Relaxed surfaces of Ga2BeO4 (Pnma)

Miller indices refer to the conventional cell with roughly a = 9.8 Å, b = 5.7 Å, c = 4.5 Å. A slab's termination, or an adsorbate's site, needn't be the most stable one. Unless it was free, the lattice is the bulk crystal's, which may come from another functional.

A (121) slab (20 Be, 40 Ga and 80 O atoms), relaxed in r2SCAN+rVV10:
140
Lattice="10.7091 0 0 3.8473 10.0197 0 0 0 25.7716" pbc="T T F"
O 4.312 3.584 6.894
O 9.914 1.379 7.192
O 7.202 0.374 7.372
O 4.274 1.044 7.409
Be 3.586 2.458 7.633
O 11.661 7.406 7.747
O 6.549 7.888 7.707
Be 8.606 0.96 7.928
O 9.102 8.286 7.948
Ga 7.637 9.403 7.946
Ga 5.309 4.484 8.055
Be 11.128 5.987 8.075
Ga 5.986 1.525 8.171
Ga 11.244 1.778 8.228
Ga 8.021 6.773 8.22
O 3.813 8.408 8.178
Ga 2.681 6.891 8.257
O 12.408 5.177 8.394
O 7.131 5.045 8.483
O 9.644 5.613 8.485
Be 5.172 7.668 8.507
O 4.509 6.067 8.561
Ga 10.848 8.878 8.602
O 2.305 2.317 8.66
O 7.952 2.28 8.836
Ga 8.878 3.857 8.99
O 5.321 3.002 9.205
O 10.608 3.184 9.404
O 12.496 9.863 9.419
O 6.067 0.402 9.728
O 7.278 9.727 9.755
O 0.558 0.727 9.855
Ga 1.646 4.116 9.95
Ga 14.156 9.068 9.98
Be 7.182 5.368 10.201
O 7.824 6.887 10.16
O 13.346 7.202 10.181
O 5.244 7.866 10.227
O 10.688 7.835 10.41
Ga 2.355 1.174 10.455
Ga 7.703 1.153 10.477
Ga 4.257 6.216 10.533
Be 4.781 0.213 10.566
Ga 9.602 6.249 10.574
Be 10.668 2.099 10.66
O 8.516 4.556 10.729
O 3.342 4.438 10.821
Be 12.008 7.035 10.948
O 5.856 5.145 10.969
O 11.358 5.457 10.954
Ga 5.105 3.239 11.078
Ga 6.862 8.292 11.147
O 4.103 1.611 11.226
O 9.307 1.883 11.41
O 1.341 2.586 11.375
O 6.793 2.505 11.673
O 8.632 9.221 11.842
O 14.118 9.201 11.971
O 6.078 9.919 12.021
O 7.429 0.113 12.197
Ga 8.475 3.439 12.4
Ga 10.329 8.481 12.406
Be 3.356 4.73 12.458
O 3.989 6.301 12.478
O 9.508 6.631 12.485
O 12.046 7.317 12.578
O 6.837 7.258 12.791
Be 4.739 9.708 12.814
Ga 3.847 0.579 12.886
Ga 9.202 0.579 12.886
Ga 5.771 5.589 12.886
Ga 11.126 5.589 12.886
Be 6.803 1.469 12.958
O 4.705 3.919 12.981
O 10.205 3.86 13.193
O 2.034 4.546 13.287
O 7.553 4.877 13.294
Be 8.186 6.447 13.313
Ga 1.213 2.697 13.366
Ga 3.067 7.738 13.372
O 10.975 1.045 13.574
O 5.464 1.258 13.751
O 8.133 1.977 13.8
O 2.91 1.957 13.93
O 4.749 8.672 14.099
O 10.201 8.592 14.396
O 12.944 9.295 14.362
O 7.439 9.567 14.546
Ga 4.68 2.885 14.625
Ga 6.437 7.938 14.694
Be 10.243 4.142 14.824
O 10.894 5.721 14.818
O 5.686 6.032 14.803
O 3.026 6.621 15.042
O 8.2 6.739 14.95
Be 11.583 9.079 15.112
Be 2.914 0.944 15.206
Ga 1.94 4.928 15.197
Ga 7.285 4.961 15.239
Ga 10.7 0.005 15.294
Ga 9.187 10.003 15.317
O 11.563 3.342 15.362
O 6.298 3.311 15.544
O 8.905 3.976 15.59
O 3.718 4.291 15.611
Be 4.36 5.809 15.571
Ga 8.095 2.109 15.792
Ga 9.896 7.061 15.822
O 7.136 0.43 15.917
O 1.628 0.755 16.043
O 4.264 1.45 16.016
O 9.755 1.314 16.353
O 11.643 7.994 16.367
O 6.221 8.176 16.567
Ga 13.373 7.32 16.782
O 3.59 8.897 16.936
O 9.237 8.861 17.112
Ga 11.403 2.299 17.169
O 7.033 5.111 17.211
Be 6.37 3.509 17.265
O 12.608 5.564 17.286
O 4.411 6.132 17.289
O 9.843 6.001 17.377
Ga 8.861 4.286 17.515
Ga 11.007 9.399 17.544
O 7.729 2.77 17.593
Ga 3.521 4.404 17.551
Ga 5.556 9.652 17.601
Be 11.123 5.19 17.697
Ga 6.233 6.693 17.716
Be 9.798 0.198 17.844
Ga 3.905 1.774 17.825
O 2.44 2.891 17.824
O 10.59 3.771 18.025
O 4.993 3.289 18.064
Be 7.956 8.72 18.139
O 3.421 0.113 18.362
O 0.493 0.784 18.399
O 12.337 9.798 18.58
O 7.23 7.593 18.878

A (100) slab (8 Be, 16 Ga and 32 O atoms), relaxed in r2SCAN+rVV10:
56
Lattice="4.5388 0 0 0 5.6817 0 0 0 32.9033" pbc="T T F"
Ga 2.569 1.42 7.519
O 3.35 2.975 7.518
O 3.35 5.547 7.518
Be 2.586 4.261 8.122
O 1.073 4.261 8.376
O 1.1 1.42 8.547
Ga 0.029 2.91 9.139
Ga 0.029 5.613 9.139
O 3.347 4.261 9.767
O 3.503 1.42 9.988
Be 1.948 1.42 10.191
O 1.176 0.139 10.778
O 1.176 2.702 10.778
Ga 2.224 4.261 11.327
Ga 4.474 1.42 11.836
O 3.443 2.963 12.428
O 3.443 5.559 12.428
O 1.251 4.261 13.125
Be 4.22 4.261 13.104
O 1.04 1.42 13.419
Ga 2.252 2.842 14.02
Ga 2.252 5.681 14.02
O 3.468 4.261 14.622
Be 0.292 1.42 14.934
O 3.259 1.42 14.911
O 1.065 0.125 15.61
O 1.065 2.716 15.61
Ga 0.028 4.261 16.208
Ga 2.297 1.42 16.696
O 3.335 2.966 17.293
O 3.335 5.557 17.293
O 0.99 4.261 17.992
Be 2.562 4.261 17.969
O 1.199 1.42 18.281
Ga 4.521 0.001 18.883
Ga 4.521 2.84 18.883
O 3.309 4.261 19.484
Be 1.95 1.42 19.799
O 3.521 1.42 19.778
O 1.173 0.122 20.475
O 1.173 2.719 20.475
Ga 2.205 4.261 21.067
Ga 4.494 1.42 21.576
O 3.445 2.979 22.125
O 3.445 5.543 22.125
Be 4.218 4.261 22.712
O 1.233 4.261 22.915
O 1.078 1.42 23.136
Ga 2.299 0.069 23.764
Ga 2.299 2.772 23.764
O 3.37 4.261 24.356
O 3.343 1.42 24.528
Be 0.317 1.42 24.781
O 1.081 0.134 25.386
O 1.081 2.707 25.386
Ga 0.3 4.261 25.384

A (111) slab (16 Be, 32 Ga and 64 O atoms), relaxed in r2SCAN+rVV10 with the first 44 atoms held:
112
Lattice="7.272 0 0 2.8329 10.3524 0 0 0 27.961" pbc="T T F"
Be 7.386 9.109 11.448
O 4.28 6.405 11.966
O 6.628 1.146 12.191
O 5.374 3.696 12.156
O 3.186 9.154 12.217
Ga 4.774 1.763 12.251
Ga 6.134 6.915 12.317
Ga 1.138 2.222 12.418
Ga 3.636 4.569 12.368
Ga 5.052 9.745 12.368
Ga 2.498 7.375 12.484
O 7.916 7.991 12.544
O 6.919 10.336 12.518
O 1.898 5.442 12.579
O 2.992 2.733 12.769
Be 7.158 0.028 13.287
O 5.534 8.334 13.633
O 1.38 0.593 13.71
Be 8.19 5.04 13.739
O 7.722 3.412 13.768
O 6.695 5.744 13.778
Ga 5.856 3.961 14.033
Ga 7.272 9.138 14.033
O 5.016 2.179 14.288
Be 3.522 2.883 14.328
O 3.989 4.51 14.298
O 3.059 7.33 14.357
O 9.01 9.942 14.433
Be 4.554 7.894 14.78
O 1.447 5.19 15.297
O 2.541 2.481 15.488
O 7.625 7.94 15.549
O 6.628 10.284 15.523
Ga 1.941 0.548 15.583
Ga 3.301 5.701 15.648
Ga 8.075 3.354 15.699
Ga 9.492 8.53 15.699
Ga 5.577 1.008 15.75
Ga 6.937 6.16 15.816
O 4.086 9.121 15.85
O 6.337 4.227 15.911
O 5.083 6.776 15.876
O 7.432 1.518 16.101
Be 7.158 9.166 16.619
O 1.203 0.462 6.864
Ga 2.633 1.19 7.536
O 4.327 2.004 7.701
O 8.87 9.592 7.732
Be 3.1 10.15 7.891
O 7.089 7.566 8.673
Ga 5.12 0.56 8.754
O 8.045 4.818 8.775
O 6.072 10.283 8.907
O 2.175 2.371 8.998
Ga 8.813 8.22 9.045
O 6.883 1.276 9.15
Ga 6.444 5.835 9.057
O 4.76 6.653 9.143
Ga 7.637 2.983 9.17
Ga 5.399 8.48 9.249
O 3.606 9.209 9.185
Ga 4.031 3.221 9.272
O 5.773 3.926 9.442
Be 2.782 1.129 10.01
Be 3.78 6.251 10.287
O 2.263 6.948 10.303
O 8.37 9.586 10.32
O 4.233 1.724 10.413
O 3.284 4.617 10.367
Ga 7.273 0.012 10.638
Ga 8.691 5.209 10.602
O 7.836 3.427 11.034
Be 6.342 4.149 11.028
O 6.817 5.726 10.985
O 1.734 0.791 11.107
O 5.91 8.523 11.074
O 3.878 4.497 17.045
O 2.707 7.101 16.996
O 8.645 9.74 17.029
O 4.912 2.209 17.139
Be 5.39 3.803 17.086
Ga 3.061 2.667 17.351
Ga 4.44 7.941 17.361
O 2.191 0.955 17.646
Be 0.685 1.648 17.638
O 1.194 3.271 17.577
O 6.147 8.742 17.722
O 7.414 6.141 17.826
Be 8.994 6.729 18.254
O 5.882 4.044 18.662
O 6.969 1.276 18.757
O 3.784 9.054 18.843
Ga 7.823 4.443 18.9
Ga 3.93 5.003 18.886
O 4.762 6.673 19.038
Ga 9.207 9.687 18.955
O 2.171 5.489 19.131
Ga 6.773 7.563 19.059
Ga 5.285 2.235 19.153
O 8.553 7.948 19.185
Ga 5.554 10.217 19.226
O 3.515 3.106 19.3
O 4.547 0.37 19.472
Be 4.445 8.021 19.832
Be 2.321 2.616 20.186
O 5.783 8.566 20.325
O 0.956 3.312 20.357
O 2.076 1.115 20.508
Ga 7.495 1.488 20.635
Be 5.323 0.548 20.867
O 9.472 10.109 20.87
O 5.686 2.063 21.013

A (201) slab (16 Be, 32 Ga and 64 O atoms), relaxed in r2SCAN+rVV10 with the first 44 atoms held:
112
Lattice="5.6817 0 0 0 13.3041 0 0 0 27.3264" pbc="T T F"
Be 4.261 0.671 11.191
O 2.966 12.954 11.296
O 5.556 12.954 11.296
O 2.966 6.229 11.374
O 5.556 6.229 11.374
Ga 4.261 11.317 11.454
Ga 0 8.2 11.589
Ga 2.841 8.2 11.589
Ga 1.42 5.084 11.723
O 0.125 10.172 11.803
O 2.715 10.172 11.803
O 0.125 3.447 11.881
O 2.715 3.447 11.881
Be 1.42 2.426 11.986
Be 4.261 6.195 12.4
O 4.261 1.271 12.775
O 4.261 7.817 12.889
O 1.42 8.166 12.933
Ga 4.261 3.178 13.048
O 1.42 1.339 13.121
Ga 0 0 13.248
Ga 2.841 0 13.248
Ga 1.42 10.126 13.447
O 4.261 11.965 13.374
O 4.261 5.138 13.562
O 1.42 5.488 13.606
O 1.42 12.033 13.72
Be 1.42 7.109 14.095
Be 4.261 10.879 14.509
O 2.966 9.857 14.614
O 5.556 9.857 14.614
O 2.966 3.132 14.692
O 5.556 3.132 14.692
Ga 4.261 8.22 14.773
Ga 0 5.104 14.907
Ga 2.841 5.104 14.907
Ga 1.42 1.987 15.041
O 0.125 7.075 15.121
O 2.715 7.075 15.121
O 0.125 0.35 15.199
O 2.715 0.35 15.199
Be 1.42 12.633 15.304
Be 4.261 3.098 15.718
O 4.261 11.478 16.093
O 1.42 11.63 7.029
Be 1.42 13.092 7.553
O 3.013 2.672 7.985
O 5.509 2.672 7.985
Be 4.261 3.564 7.991
O 2.887 9.312 8.085
O 5.636 9.312 8.085
Ga 4.261 1.179 8.294
Ga 0.09 11.151 8.316
Ga 2.751 11.151 8.316
O 0.053 13.237 8.33
O 2.788 13.237 8.33
Ga 1.42 8.131 8.497
O 0.179 6.58 8.574
O 2.661 6.58 8.574
Be 1.42 5.722 8.863
Be 4.261 9.137 8.884
O 4.261 4.401 9.388
O 4.261 11.001 9.456
Ga 4.261 6.328 9.604
O 1.42 11.326 9.705
O 1.42 4.445 9.767
Ga 0.022 3.118 9.88
Ga 2.819 3.118 9.88
O 4.261 1.773 10.132
O 4.261 8.26 10.221
Ga 1.42 13.232 10.199
O 1.42 8.611 10.343
O 1.42 1.809 10.391
Be 1.42 10.2 10.814
O 4.261 4.742 16.196
O 1.42 5.077 16.236
Ga 4.261 0.121 16.43
O 1.42 11.518 16.377
Ga 0.007 10.19 16.539
Ga 2.834 10.19 16.539
Ga 1.42 7.041 16.727
O 4.261 8.89 16.698
O 4.261 2.03 16.907
O 1.42 2.371 16.972
O 1.42 8.927 17.02
Be 1.42 3.955 17.322
O 2.974 6.827 17.903
O 5.548 6.827 17.903
Be 4.261 7.849 17.854
O 2.916 0.004 18.101
O 5.606 0.004 18.101
Ga 4.261 5.2 18.085
Ga 1.42 12.189 18.189
Ga 2.854 1.982 18.39
Ga 5.669 1.982 18.39
O 0.094 4.072 18.38
O 2.747 4.072 18.38
O 0.191 10.551 18.491
O 2.65 10.551 18.491
Be 1.42 9.477 18.668
Be 4.261 13.271 19.335
O 4.261 8.534 19.497
Ga 4.261 10.483 19.49
O 4.261 1.595 19.559
O 1.42 2.268 19.692
Ga 1.42 4.127 19.759
Ga 0.035 7.094 19.817
Ga 2.806 7.094 19.817
O 1.42 8.369 19.819
O 4.261 5.957 20.071
O 4.261 12.058 20.276
O 1.42 5.839 20.391
